Relaxed point defects in MoSe2 (R3m)

Each is one defect in a periodic cell, named by the atoms that it adds and removes. Nearby atoms may have rearranged, and its site needn't be the most stable one. Unless it was free, the lattice is the bulk crystal's, which may come from another functional.

One interstitial Cl atom (ClMo16Se32, charge -1), relaxed in r2SCAN+rVV10:
49
Lattice="6.6165 -3.82 -6.5329 0 7.64 -6.5329 6.6165 3.82 6.5329" pbc="T T T"
Cl 8.265 4.773 -9.871
Se 4.994 1.017 -8.192
Se 3.374 3.817 -8.19
Se 8.27 1.035 -8.147
Se 5.026 6.646 -8.142
Se 11.516 6.648 -8.142
Se 6.601 3.813 -7.951
Se 9.94 3.813 -7.953
Se 8.271 6.701 -7.96
Mo 3.319 1.918 -6.532
Mo 6.61 1.88 -6.413
Mo 9.932 1.88 -6.414
Mo 4.931 4.781 -6.413
Mo 11.612 4.78 -6.414
Mo 6.598 7.66 -6.417
Mo 9.945 7.66 -6.417
Mo 8.271 4.775 -6.31
Se 6.541 -1.862 -5.031
Se 1.654 6.6 -5.02
Se 4.918 0.909 -4.853
Se 8.271 0.865 -4.806
Se 3.246 3.803 -4.849
Se 4.884 6.731 -4.81
Se 11.659 6.731 -4.811
Se 6.566 3.789 -4.718
Se 9.977 3.789 -4.718
Se 8.272 6.746 -4.72
Se 6.651 1.849 -1.663
Se 9.888 1.85 -1.664
Se 3.329 1.924 -1.725
Se 4.93 4.835 -1.658
Se 6.552 7.637 -1.657
Se 8.27 4.778 -1.645
Mo 3.316 -0.008 -0.065
Mo 1.655 2.883 -0.068
Mo 5.021 2.895 -0.087
Mo 11.521 2.896 -0.089
Mo 8.272 8.534 -0.082
Mo 8.271 2.851 -0.006
Mo 6.607 5.738 0.001
Se 3.383 1.957 1.504
Se 8.271 4.772 1.64
Se 6.605 1.969 1.679
Se 9.938 1.969 1.679
Se 5.007 4.729 1.679
Se 6.679 7.624 1.684
Se 8.271 2.84 4.806
Se 6.595 5.745 4.807
Mo 6.611 3.813 6.467

One interstitial Cl atom (ClMo16Se32, charge +1), loosely relaxed in r2SCAN+rVV10:
49
Lattice="6.6165 -3.82 -6.5329 0 7.64 -6.5329 6.6165 3.82 6.5329" pbc="T T T"
Se 4.959 0.954 -8.159
Se 8.256 1.055 -8.247
Se 3.307 3.817 -8.163
Se 5.038 6.619 -8.247
Se 6.663 3.846 -8.134
Se 9.925 3.779 -7.991
Se 8.237 6.706 -7.992
Se 11.613 6.706 -7.985
Mo 8.109 -0.862 -6.685
Mo 3.31 7.454 -6.684
Mo 9.925 1.841 -6.469
Mo 3.309 1.912 -6.517
Mo 6.629 1.926 -6.51
Mo 4.982 4.773 -6.511
Mo 0.062 7.671 -6.47
Mo 6.556 7.671 -6.474
Mo 8.256 4.764 -6.391
Mo 11.594 4.763 -6.389
Mo 9.925 7.664 -6.391
Se 6.647 -1.857 -4.875
Se 8.241 0.901 -4.87
Se 4.958 0.952 -4.867
Se 3.309 3.816 -4.86
Se 1.718 6.683 -4.87
Se 4.901 6.682 -4.872
Se 6.581 3.797 -4.8
Se 9.924 3.756 -4.76
Se 8.216 6.716 -4.763
Se 11.632 6.716 -4.761
Se 3.307 1.909 -1.752
Se 6.71 1.874 -1.716
Se 13.14 1.874 -1.712
Se 4.976 4.876 -1.715
Se 8.194 10.44 -1.711
Se 9.925 1.851 -1.613
Se 8.274 4.775 -1.628
Se 6.569 7.667 -1.6
Mo 5.125 2.958 -0.156
Mo 8.292 2.841 0.018
Mo 11.559 2.841 0.021
Mo 6.605 5.745 0.023
Mo 8.252 8.593 0.024
Se 3.309 1.914 0.985
Se 6.588 1.962 1.654
Se 9.924 1.951 1.738
Se 4.993 4.721 1.661
Se 8.276 4.772 1.665
Se 6.654 7.616 1.734
Cl 3.32 1.906 3.085

One interstitial Cl atom (ClMo32Se64, atomic moments summing to 0.9 μB), relaxed in r2SCAN+rVV10:
97
Lattice="-13.2329 0 0 -6.6165 -11.46 0 -6.6165 -3.82 13.0658" pbc="T T T"
Mo -19.845 -11.459 0.162
Mo -16.544 -11.461 0.162
Mo -13.247 -11.441 0.233
Mo -9.911 -11.439 0.233
Mo -18.196 -8.6 0.162
Mo -14.886 -8.596 0.165
Mo -11.579 -8.596 0.169
Mo -8.272 -8.596 0.165
Mo -16.53 -5.754 0.232
Mo -6.629 -5.755 0.234
Mo -13.233 -5.732 0.168
Mo -9.926 -5.732 0.169
Mo -14.862 -2.865 0.232
Mo -11.579 -2.868 0.165
Mo -8.296 -2.866 0.233
Mo -4.963 -2.866 0.282
Se -16.545 -9.555 1.809
Se -6.613 -9.554 1.81
Se -13.238 -9.522 1.84
Se -9.918 -9.522 1.84
Se -14.864 -6.707 1.839
Se -11.579 -6.687 1.812
Se -8.294 -6.707 1.84
Se -13.204 -3.832 1.839
Se -9.954 -3.832 1.84
Se -11.578 -0.953 1.81
Se -4.962 -6.722 1.854
Se -6.643 -3.838 1.896
Se -3.281 -3.837 1.895
Se -8.3 -0.94 1.855
Se -4.961 -0.925 1.896
Se -1.623 -0.94 1.854
Se -13.274 -11.471 4.812
Se -9.884 -11.471 4.813
Se -14.918 -8.613 4.832
Se -11.578 -8.613 4.775
Se -8.238 -8.613 4.831
Se -16.572 -5.761 4.813
Se -6.585 -5.76 4.814
Se -13.249 -5.721 4.774
Se -9.908 -5.72 4.775
Se -4.962 -2.865 4.839
Se -14.875 -2.823 4.813
Se -11.578 -2.827 4.831
Se -8.281 -2.823 4.813
Se -19.832 -11.449 4.875
Se -16.558 -11.449 4.874
Se -18.195 -8.615 4.874
Mo -11.58 -10.553 6.402
Mo -13.241 -7.644 6.422
Mo -9.917 -7.645 6.421
Mo -14.93 -4.752 6.4
Mo -11.58 -4.766 6.42
Mo -8.227 -4.75 6.402
Mo -18.195 -10.505 6.541
Mo -14.891 -10.503 6.504
Mo -8.267 -10.502 6.504
Mo -16.542 -7.645 6.504
Mo -6.616 -7.646 6.504
Mo -4.962 -4.785 6.475
Mo -13.229 -1.907 6.504
Mo -9.929 -1.906 6.504
Mo -6.624 -1.905 6.474
Mo -3.3 -1.905 6.474
Se -11.578 -8.669 8.016
Se -13.298 -5.693 8.013
Se -9.86 -5.694 8.013
Se -13.213 -11.461 8.134
Se -9.945 -11.46 8.132
Se -14.855 -8.577 8.148
Se -8.302 -8.577 8.148
Se -16.531 -5.713 8.134
Se -6.624 -5.713 8.134
Se -14.897 -2.884 8.132
Se -11.578 -2.902 8.147
Se -8.259 -2.881 8.133
Se -4.962 -2.865 8.132
Se -19.862 -11.467 8.187
Se -16.528 -11.467 8.187
Se -18.195 -8.581 8.187
Cl -11.582 -6.68 9.774
Se -23.156 -13.371 11.563
Se -19.85 -13.386 11.584
Se -16.541 -13.384 11.583
Se -13.234 -13.37 11.562
Se -21.516 -10.499 11.584
Se -18.195 -10.507 11.571
Se -14.876 -10.5 11.583
Se -11.579 -10.485 11.603
Se -19.861 -7.635 11.582
Se -16.529 -7.635 11.582
Se -18.195 -4.778 11.561
Se -14.868 -4.788 11.604
Se -8.288 -4.786 11.603
Se -13.266 -7.661 11.717
Se -9.891 -7.661 11.714
Se -11.578 -4.737 11.717
